Relaxed structures: ZrC on ZnTe(001)

The contact is strained to fit the semiconductor's face, in one or more orientations, and the learned potential PET-MAD chose the terminations. DFT then relaxed each cell, with the semiconductor's middle held.

A periodic cell with two interfaces (C45Te43Zn35Zr54), relaxed in r2SCAN:
177
Lattice="4.3237 4.3237 0 -12.9711 8.6474 0 3.4046 -2.3629 39.4201" pbc="T T T"
Zn -2.162 2.162 0.764
Zn 2.162 2.162 0.764
Zn -6.486 6.486 0.764
Zn -2.162 6.486 0.764
Zn -6.486 10.809 0.764
Te -6.486 4.324 2.293
Te -2.162 4.324 2.293
Te 2.162 4.324 2.293
Te -10.809 8.647 2.293
Te -6.486 8.647 2.293
Zn 0 0 3.822
Zn -4.324 4.324 3.822
Zn 0 4.324 3.822
Zn -8.647 8.647 3.822
Zn -4.324 8.647 3.822
Te 0 2.162 5.35
Te -8.647 6.486 5.35
Te -4.324 6.486 5.35
Te 0 6.486 5.35
Te -8.647 10.809 5.35
Zn -2.16 2.114 6.848
Zn 2.15 2.09 6.839
Zn -2.154 6.405 6.815
Zn -6.498 6.58 6.944
Zn -6.497 10.863 6.978
Te -6.384 4.258 8.269
Te -2.123 4.27 8.37
Te 2.129 4.286 8.36
Te -10.693 8.712 8.412
Te -6.477 8.673 8.69
Zn 0.052 0.15 9.698
Zn -4.157 8.355 9.826
Zn -4.295 4.17 9.85
Zn 0.022 4.297 9.916
Te -0.343 2.18 11.515
Te -3.774 6.212 11.54
Te -0.042 6.422 11.484
Zn -6.81 8.895 11.521
Te 4.04 2.667 11.658
Te -7.266 5.524 11.692
Te -9.731 7.87 11.722
Zr -5.316 5.064 13.821
Zr -1.926 6.003 13.845
Zr -4.366 8.389 13.804
Zr -6.777 10.804 13.835
Zr 2.872 1.162 13.862
Zr -2.829 2.605 13.878
Zr 0.475 3.61 13.901
Zr 3.807 4.536 13.897
Zr -7.776 7.399 13.86
C 1.381 -0.269 14.948
C -3.348 4.533 14.879
C -5.783 6.909 14.924
C -2.451 7.886 14.893
C -0.911 2.199 14.993
C 2.372 3.131 14.961
C 0.03 5.552 14.951
C -8.245 9.352 14.958
C -4.846 10.292 14.956
Zr -7.254 5.492 16.427
Zr -3.883 6.471 16.426
Zr -0.507 7.425 16.439
Zr -6.285 8.852 16.429
Zr 0.929 1.659 16.465
Zr 4.294 2.605 16.463
Zr -1.46 4.067 16.453
Zr 1.897 5.024 16.468
Zr -9.647 7.886 16.456
C 2.854 1.177 17.68
C -2.909 2.633 17.674
C 0.453 3.594 17.694
C 3.813 4.544 17.681
C -5.306 5.022 17.652
C -1.949 5.992 17.655
C -7.725 7.408 17.675
C -4.356 8.376 17.668
C -6.76 10.777 17.681
Zr -3.402 4.541 19.048
Zr -5.804 6.933 19.042
Zr -2.443 7.898 19.049
Zr -4.836 10.29 19.042
Zr 1.412 -0.273 19.062
Zr -0.994 2.143 19.059
Zr 2.371 3.095 19.061
Zr -0.034 5.502 19.053
Zr -8.196 9.331 19.052
C 0.925 1.652 20.363
C 4.29 2.611 20.363
C -1.482 4.058 20.357
C 1.884 5.023 20.361
C -7.236 5.49 20.358
C -3.878 6.456 20.357
C -0.521 7.421 20.357
C -9.642 7.897 20.363
C -6.277 8.853 20.365
Zr 2.86 1.177 21.661
Zr -2.924 2.612 21.658
Zr 0.442 3.575 21.665
Zr 3.812 4.538 21.66
Zr -5.322 5.014 21.666
Zr -1.962 5.973 21.664
Zr -7.713 7.417 21.664
Zr -4.358 8.376 21.666
Zr -6.745 10.781 21.661
C 1.405 -0.27 23.045
C -1.011 2.129 23.032
C 2.356 3.093 23.04
C -3.415 4.522 23.05
C -0.056 5.485 23.035
C -8.198 9.342 23.046
C -4.829 10.298 23.046
C -5.796 6.922 23.058
C -2.445 7.882 23.058
Zr 0.923 1.655 24.259
Zr 4.306 2.618 24.256
Zr -1.493 4.037 24.266
Zr 1.879 5.02 24.26
Zr -7.244 5.498 24.276
Zr -3.878 6.448 24.281
Zr -0.52 7.402 24.273
Zr -9.632 7.902 24.268
Zr -6.273 8.869 24.277
C -2.969 2.54 25.745
C -6.736 10.812 25.741
C 2.833 1.217 25.753
C 0.376 3.541 25.765
C 3.778 4.569 25.766
C -5.313 4.956 25.835
C -1.996 5.915 25.794
C -7.676 7.412 25.766
C -4.322 8.354 25.79
Zr 2.368 3.097 26.816
Zr -0.072 5.442 26.837
Zr 1.416 -0.247 26.856
Zr -1.033 2.126 26.852
Zr -3.399 4.455 26.884
Zr -5.822 6.942 26.877
Zr -2.465 7.867 26.879
Zr -8.184 9.379 26.868
Zr -4.839 10.321 26.877
Te 3.328 -0.605 28.924
Te 4.245 2.839 28.939
Te -6.207 8.859 28.958
Te -3.202 2.238 29.241
Te 0.803 2.23 29.224
Te -6.918 5.387 29.19
Te -2.95 6.076 29.287
Zn -9.157 6.124 30.761
Zn -5.016 6.221 30.941
Zn -1.182 1.978 30.952
Zn -0.916 6.262 30.963
Zn 2.999 1.916 31.078
Te 3.404 -0.267 32.539
Te -5.22 4.087 32.536
Te -0.926 4.111 32.515
Te 3.339 4.153 32.511
Te -5.184 8.408 32.502
Zn 1.243 -0.201 34.07
Zn -3.081 4.123 34.07
Zn 1.243 4.123 34.07
Zn -7.405 8.446 34.07
Zn -3.081 8.446 34.07
Te 1.243 1.961 35.598
Te 5.566 1.961 35.598
Te -7.405 6.285 35.598
Te -3.081 6.285 35.598
Te 1.243 6.285 35.598
Zn -0.919 1.961 37.127
Zn 3.405 1.961 37.127
Zn -5.243 6.285 37.127
Zn -0.919 6.285 37.127
Zn -5.243 10.608 37.127
Te 3.405 -0.201 38.656
Te -5.243 4.123 38.656
Te -0.919 4.123 38.656
Te 3.405 4.123 38.656
Te -5.243 8.446 38.656

A periodic cell with two interfaces (C48Te51Zn41Zr60), relaxed in r2SCAN:
200
Lattice="4.3237 8.6474 0 -8.6474 8.6474 0 1.2969 2.9372 37.4114" pbc="T T T"
Zn -2.162 6.486 0.764
Zn 2.162 6.486 0.764
Zn -6.486 10.809 0.764
Zn -2.162 10.809 0.764
Zn 2.162 10.809 0.764
Zn -2.162 15.133 0.764
Te -2.162 4.324 2.293
Te -6.486 8.647 2.293
Te -2.162 8.647 2.293
Te 2.162 8.647 2.293
Te -6.486 12.971 2.293
Te -2.162 12.971 2.293
Zn 0 4.324 3.822
Zn -4.324 8.647 3.822
Zn 0 8.647 3.822
Zn -4.324 12.971 3.822
Zn 0 12.971 3.822
Zn -4.324 17.295 3.822
Te 0 2.162 5.35
Te -4.324 6.486 5.35
Te 0 6.486 5.35
Te -4.324 10.809 5.35
Te 0 10.809 5.35
Te -4.324 15.133 5.35
Zn -2.163 6.532 6.814
Zn 2.169 10.778 6.816
Zn 2.153 6.392 6.945
Zn -6.485 10.917 6.927
Zn -2.161 10.934 6.928
Zn -2.149 15.003 6.874
Te -2.377 4.339 8.244
Te -6.384 8.592 8.322
Te -2.129 8.646 8.387
Te 2.217 8.694 8.437
Te -2.433 13.005 8.487
Te -6.384 12.966 8.593
Zn -0.112 4.284 9.44
Zn -0.228 13.028 9.814
Zn -4.191 17.046 9.818
Zn -4.281 8.49 9.915
Zn -0.013 8.915 9.915
Te -0.417 11.014 11.499
Te -4.07 6.382 11.589
Te -4.051 10.382 11.748
Te -4.067 15.131 11.666
Te 0.828 7.207 11.762
Te -7.583 9.968 11.839
Te -1.02 4.057 11.878
Zr 1.04 5.282 14.002
Zr 2.564 8.121 13.986
Zr -3.972 8.172 13.995
Zr -5.773 11.009 14.027
Zr -2.504 11.049 14.029
Zr -1.093 13.934 14.029
Zr -2.938 16.787 14.047
Zr -0.373 2.392 14.101
Zr -2.233 5.335 14.059
Zr -0.698 8.174 14.05
Zr 0.764 11.069 14.087
Zr -4.324 13.875 14.095
C 1.183 3.361 15.199
C -3.89 6.276 15.232
C -0.579 6.263 15.164
C 2.654 6.257 15.172
C -5.629 9.139 15.165
C 0.862 9.129 15.172
C 4.124 9.095 15.233
C -2.404 9.17 15.171
C -4.183 11.976 15.229
C -0.898 12.023 15.2
C -2.761 14.859 15.224
C 2.286 12.072 15.255
Zr -0.472 4.338 16.709
Zr -2.29 7.232 16.712
Zr 0.975 7.209 16.689
Zr -7.321 10.088 16.713
Zr -4.076 10.088 16.684
Zr -0.829 10.098 16.718
Zr 2.422 10.084 16.721
Zr -5.875 12.958 16.706
Zr -2.635 12.965 16.708
Zr 0.603 12.991 16.709
Zr -4.442 15.85 16.706
Zr -1.192 15.855 16.699
C -0.337 2.417 18.011
C -2.134 5.314 18.001
C 1.11 5.304 17.999
C -3.934 8.177 18.001
C -0.694 8.185 17.996
C 2.544 8.183 18.001
C -5.742 11.065 18.007
C -2.493 11.062 18.003
C 0.747 11.063 18.009
C -4.303 13.938 18.009
C -1.059 13.95 18.011
C -2.857 16.829 18.002
Zr 1.24 3.385 19.381
Zr -3.813 6.271 19.39
Zr -0.568 6.272 19.382
Zr 2.679 6.262 19.38
Zr -5.608 9.149 19.383
Zr -2.368 9.148 19.39
Zr 0.874 9.147 19.386
Zr 4.119 9.15 19.386
Zr -4.164 12.024 19.381
Zr -0.928 12.03 19.388
Zr 2.317 12.037 19.386
Zr -2.728 14.914 19.382
C -0.437 4.35 20.776
C -2.238 7.228 20.762
C 1.004 7.232 20.758
C -7.286 10.119 20.769
C -4.044 10.117 20.768
C -0.796 10.117 20.764
C 2.449 10.124 20.767
C -5.848 12.994 20.77
C -2.595 12.994 20.763
C 0.647 12.999 20.766
C -4.398 15.887 20.755
C -1.157 15.887 20.764
Zr -2.104 5.331 22.073
Zr 1.137 5.337 22.056
Zr -3.891 8.2 22.068
Zr -0.67 8.201 22.075
Zr 2.591 8.197 22.052
Zr -5.693 11.093 22.059
Zr -2.464 11.094 22.078
Zr 0.773 11.086 22.059
Zr 4.031 11.085 22.052
Zr -4.259 13.974 22.065
Zr -1.022 13.965 22.068
Zr -2.816 16.848 22.06
C 2.714 6.288 23.504
C 0.878 9.175 23.522
C -2.725 14.91 23.523
C 1.286 3.374 23.618
C -0.542 6.256 23.575
C -5.561 9.173 23.569
C -2.342 9.166 23.577
C 4.128 9.201 23.577
C 2.341 12.046 23.611
C -4.142 12.081 23.555
C -0.917 12.06 23.553
C 0.56 14.907 23.564
Zr 1.027 7.275 24.686
Zr -4.02 10.149 24.723
Zr 2.446 10.12 24.691
Zr -7.254 10.155 24.728
Zr -0.761 10.151 24.738
Zr -5.78 13.064 24.722
Zr -4.365 15.903 24.731
Zr -1.114 15.893 24.671
Zr -0.397 4.348 24.76
Zr -2.211 7.266 24.78
Zr -2.547 13.036 24.783
Zr 0.654 13.025 24.753
Te -4.017 8.265 26.91
Te -2.662 15.093 26.922
Te 2.543 6.404 26.956
Te -0.365 8.365 26.979
Te -1.888 5.066 27.094
Te 4.025 10.534 27.065
Te -5.11 11.614 27.196
Te -0.943 11.853 27.189
Zn -7.233 11.544 28.815
Zn -3.003 11.507 28.835
Zn 1.187 11.822 28.792
Zn -2.672 7.173 28.91
Zn 1.201 7.338 29.03
Zn -2.926 15.818 29.338
Te 1.234 5.054 30.437
Te 1.35 9.556 30.429
Te -2.96 9.399 30.479
Te -2.983 18.09 30.513
Te -3.046 13.584 30.587
Te 1.257 13.793 30.604
Zn -0.865 5.099 32.061
Zn -5.189 9.423 32.061
Zn -0.865 9.423 32.061
Zn 3.459 9.423 32.061
Zn -5.189 13.747 32.061
Zn -0.865 13.747 32.061
Te -0.865 7.261 33.59
Te 3.459 7.261 33.59
Te -5.189 11.585 33.59
Te -0.865 11.585 33.59
Te 3.459 11.585 33.59
Te -0.865 15.908 33.59
Zn 1.297 2.937 35.118
Zn -3.027 7.261 35.118
Zn 1.297 7.261 35.118
Zn -3.027 11.585 35.118
Zn 1.297 11.585 35.118
Zn -3.027 15.908 35.118
Te 1.297 5.099 36.647
Te -3.027 9.423 36.647
Te 1.297 9.423 36.647
Te -3.027 13.747 36.647
Te 1.297 13.747 36.647
Te -3.027 18.07 36.647
